Relaxed structures from a DFT study of interstitial H in amorphous In-Ga-Zn oxide (In:Ga:Zn = 3:1:1)

They can include metastable forms and reference structures, such as a clean host or a free molecule. Learned potentials proposed many of the starting structures, and made any amorphous part.

A periodic cell (Ga14HIn42O98Zn14, charge -1), relaxed in HSE06:
169
Lattice="13.011 0 0 0 13.011 0 0 0 13.011" pbc="T T T"
Zn 1.109 8.132 0.17
O 5.12 9.766 0.193
In 1.399 2.865 0.438
In 6.158 0.842 0.491
O 12.6 9.368 0.557
O 2.628 4.65 0.742
In 11.174 3.346 0.838
Zn 6.619 8.686 0.906
Ga 3.649 10.807 0.876
In 8.824 11.333 0.859
O 12.841 0.268 1.035
In 4.376 3.48 1.026
O 6.179 5.093 1.119
In 0.324 11.296 1.208
In 7.587 3.521 1.369
Zn 10.971 8.677 1.358
O 9.471 4.566 1.506
O 10.096 1.659 1.594
O 2.283 11.861 1.551
O 4.905 12.323 1.625
O 8.094 9.596 1.76
O 10.702 11.359 1.799
O 7.672 12.857 1.782
O 5.869 2.383 1.913
O 12.953 3.164 1.857
O 1.388 7.52 1.974
O 2.652 2.225 2.083
Zn 11.328 0.276 2.153
In 2.214 5.773 2.475
O 5.889 7.72 2.542
O 3.435 9.649 2.519
In 3.243 0.303 2.663
Ga 5.768 5.911 2.758
Zn 8.84 1.146 2.968
O 4.1 5.086 3.007
O 0.154 10.499 3.135
O 10.591 8.7 3.186
O 8.058 3.079 3.306
In 6.303 12.217 3.314
Ga 4.856 8.995 3.393
In 1.657 9.029 3.464
In 1.069 2.573 3.591
In 10.977 10.697 3.737
In 8.18 8.896 3.755
In 9.792 4.16 3.883
O 1.453 4.566 3.912
O 11.454 5.31 3.86
O 6.156 10.217 3.89
O 8.735 6.822 4.015
O 11.766 12.791 4.05
O 4.72 0.266 4.185
O 1.698 0.541 4.221
Zn 10.658 7.07 4.196
O 6.206 5.315 4.438
O 8.998 10.729 4.437
O 7.796 0.286 4.51
O 10.004 2.144 4.568
O 1.605 7.303 4.724
In 0.563 11.844 4.849
In 4.427 4.332 5.006
In 0.173 5.696 5.07
O 4.346 8.529 5.098
In 7.782 2.304 5.22
O 3.23 2.619 5.318
O 1.54 10.067 5.357
O 0.02 2.514 5.506
In 11.381 1.095 5.676
Ga 4.509 1.268 5.667
O 8.67 4.283 5.738
In 7.657 6.21 5.722
O 11.813 10.555 5.705
O 11.896 7.269 5.759
O 7.336 8.388 5.762
Ga 8.346 11.834 5.751
O 5.795 2.587 6.041
In 5.691 9.751 6.127
In 2.974 7.584 6.336
In 0.033 8.936 6.326
O 6.579 11.662 6.294
In 1.726 1.412 6.365
O 3.642 5.539 6.477
O 9.903 12.739 6.569
O 0.208 13.008 6.702
O 3.53 0.38 6.983
O 0.704 5.143 6.976
Ga 10.723 11.056 7.095
O 10.968 4.771 7.19
O 8.2 2.168 7.265
Ga 9.524 3.652 7.341
O 8.983 10.557 7.285
O 6.514 5.435 7.376
O 9.023 6.777 7.416
O 10.847 2.147 7.577
In 12.552 3.506 7.553
O 1.401 8.107 7.599
O 4.059 10.35 7.596
H 7.004 0.656 7.721
In 11.162 6.732 7.734
In 8.325 8.707 7.741
O 11.317 8.863 7.83
In 2.467 4.59 7.919
In 6.564 3.41 7.965
O 4.353 7.591 7.979
O 1.517 2.684 8.06
O 6.441 9.49 8.195
Zn 6.536 11.412 8.264
Ga 3.583 12.016 8.262
Ga 5.054 5.975 8.405
O 7.297 0.189 8.512
In 9.397 0.74 8.506
O 11.69 11.389 8.614
O 4.497 4.14 8.7
Zn 0.215 12.576 8.674
O 8.511 4.119 8.87
Ga 4.58 9.134 8.968
O 2.008 11.97 9.212
In 8.054 6.035 9.36
Ga 11.683 9.695 9.384
O 5.053 12.127 9.43
O 12.282 6.698 9.498
O 2.415 5.803 9.603
In 1.268 7.635 9.629
O 12.472 3.619 9.67
O 8.739 7.929 9.725
O 6.298 2.582 9.927
O 6.072 6.255 9.924
Zn 6.069 0.671 10.072
O 12.766 0.828 10.131
O 2.946 8.957 10.142
O 3.354 1.876 10.153
In 1.286 2.33 10.185
O 9.444 1.827 10.35
Zn 11.293 2.271 10.345
O 0.223 9.432 10.319
Ga 4.584 3.184 10.406
In 9.227 11.768 10.594
O 5.37 9.256 10.65
O 10.483 9.938 10.795
Zn 8.102 3.167 10.865
In 1.946 10.746 10.939
In 12.635 5.292 10.99
O 8.092 5.075 11.479
In 5.739 11.057 11.548
O 1.254 3.96 11.598
In 8.776 8.681 11.601
In 2.752 5.544 11.728
O 1.034 6.822 11.749
O 6.605 12.881 11.724
Zn 3.344 0.61 11.771
O 4.596 4.396 11.766
Ga 3.985 8.71 11.85
Zn 12.037 10.075 11.911
O 7.928 10.523 11.94
In 6.06 5.99 12.012
O 0.254 11.626 11.991
O 3.65 11.727 11.963
O 1.502 1.286 12.127
Ga 12.804 0.458 12.155
O 11.564 1.942 12.279
O 4.185 6.983 12.343
O 11.2 4.894 12.409
O 9.895 12.418 12.421
Zn 9.555 1.263 12.569
O 4.499 1.846 12.667
O 7.879 2.304 12.731
O 7.451 7.403 12.706
O 2.479 9.52 12.736
In 9.406 5.913 12.897
O 10.2 7.797 12.868

A periodic cell (Ga14In42O98Zn14), relaxed in r2SCAN:
168
Lattice="13.011 0 0 0 13.011 0 0 0 13.011" pbc="T T T"
Zn 1.083 8.127 0.154
O 5.109 9.737 0.172
In 6.206 0.807 0.409
In 1.375 2.855 0.412
O 12.559 9.342 0.532
O 2.592 4.646 0.675
In 11.206 3.414 0.919
Zn 6.612 8.675 0.869
Ga 3.631 10.763 0.863
O 12.847 0.295 1.047
In 4.38 3.504 0.974
In 8.84 11.286 0.979
O 6.217 5.092 1.108
In 0.27 11.282 1.207
In 7.6 3.492 1.343
Zn 10.953 8.634 1.36
O 9.453 4.585 1.523
O 2.26 11.822 1.522
O 4.906 12.325 1.539
O 10.126 1.702 1.659
O 5.857 2.337 1.799
O 8.093 9.522 1.772
O 10.768 11.34 1.791
O 7.697 12.876 1.761
O -0.001 3.217 1.895
O 2.716 2.233 2.006
O 1.376 7.542 1.974
Zn 11.351 0.301 2.188
In 2.206 5.769 2.395
O 3.466 9.629 2.493
In 3.22 0.283 2.612
O 5.96 7.722 2.553
Ga 5.79 5.905 2.747
O 4.117 5.046 2.898
Zn 8.862 1.202 3.026
O 0.127 10.465 3.136
O 10.5 8.653 3.183
O 7.951 3.124 3.329
In 6.29 12.228 3.265
Ga 4.88 8.979 3.39
In 1.691 9.053 3.467
In 1.178 2.622 3.624
In 8.189 8.82 3.747
In 10.975 10.661 3.74
In 9.639 4.316 3.896
O 11.467 5.283 3.859
O 6.135 10.241 3.906
O 1.547 4.634 3.951
O 11.737 12.789 4.041
O 4.695 0.261 4.136
O 8.786 6.576 4.051
O 1.669 0.542 4.168
Zn 10.684 7.048 4.221
O 8.968 10.738 4.354
O 7.778 0.286 4.468
O 6.139 5.358 4.459
O 9.932 2.211 4.564
O 1.501 7.405 4.817
In 0.554 11.86 4.83
In 4.345 4.32 4.939
In 0.157 5.692 5.089
O 4.341 8.506 5.088
In 7.691 2.279 5.249
O 3.112 2.59 5.212
O 1.606 10.141 5.345
O 0.011 2.553 5.509
In 11.36 1.156 5.603
Ga 4.455 1.279 5.605
O 7.352 8.36 5.694
O 11.841 10.553 5.692
Ga 8.332 11.836 5.69
O 8.544 4.206 5.841
In 7.577 6.182 5.768
O 11.865 7.303 5.778
O 5.656 2.688 5.925
In 5.674 9.784 6.108
In 0.106 8.93 6.266
O 6.589 11.71 6.315
In 1.687 1.395 6.376
In 2.983 7.548 6.362
O 3.642 5.508 6.466
O 9.896 12.745 6.499
O 0.148 0.006 6.704
O 3.513 0.398 6.95
O 0.743 5.178 7.005
O 10.993 4.855 7.108
Ga 10.715 11.035 7.056
O 8.974 10.524 7.179
O 7.82 1.899 7.314
Ga 9.546 3.776 7.342
O 9.009 6.732 7.407
O 10.731 2.241 7.484
In 12.545 3.555 7.54
O 6.531 5.429 7.5
O 1.42 8.16 7.624
O 4.051 10.368 7.601
In 8.328 8.682 7.725
In 11.148 6.812 7.753
O 11.288 8.965 7.843
In 2.51 4.546 7.941
In 6.421 3.344 7.96
O 4.373 7.571 7.979
O 1.476 2.677 8.058
O 6.439 9.464 8.143
Zn 6.667 11.407 8.228
In 9.313 0.835 8.268
Ga 3.624 12.059 8.253
Ga 5.019 5.95 8.512
O 11.505 11.562 8.646
Zn 0.191 12.573 8.663
O 4.512 4.096 8.779
O 8.544 4.002 8.886
Ga 4.581 9.131 8.94
O 2.018 12.003 9.197
O 8.005 12.452 9.173
In 8.024 5.969 9.344
O 5.185 12.213 9.321
Ga 11.591 9.843 9.391
O 12.27 6.694 9.498
O 2.477 5.853 9.57
In 1.227 7.653 9.632
O 12.363 3.586 9.656
O 8.781 7.882 9.703
Zn 6.381 0.583 9.943
O 6.358 2.478 9.954
O 6.068 6.327 9.982
O 12.746 0.8 10.145
O 3.321 1.811 10.08
O 2.923 8.961 10.136
In 1.27 2.301 10.162
O 9.459 1.516 10.27
Zn 11.25 2.189 10.338
O 0.132 9.484 10.304
O 5.37 9.253 10.621
Ga 4.652 2.928 10.655
Zn 8.181 3.071 10.811
O 10.351 10.113 10.78
In 1.898 10.741 10.919
In 8.956 11.89 10.879
In 12.602 5.27 10.981
O 8.108 5.005 11.443
O 1.238 3.945 11.538
In 5.711 11.051 11.536
In 8.78 8.666 11.569
Zn 3.329 0.558 11.666
In 2.759 5.536 11.671
O 1.022 6.823 11.73
O 6.781 12.804 11.683
O 4.608 4.373 11.801
Ga 3.966 8.69 11.822
Zn 11.94 10.09 11.918
O 3.661 11.71 11.909
In 6.067 5.966 12.033
O 0.207 11.62 11.999
O 1.519 1.258 12.121
O 7.873 10.456 12.066
Ga 12.799 0.457 12.163
O 11.553 1.97 12.298
O 4.615 1.847 12.411
O 11.203 4.912 12.446
O 4.178 6.974 12.36
O 9.919 12.441 12.533
Zn 9.638 1.294 12.73
O 7.953 2.278 12.686
O 7.492 7.366 12.716
O 2.457 9.517 12.723
O 10.239 7.805 12.816
In 9.38 5.92 12.88
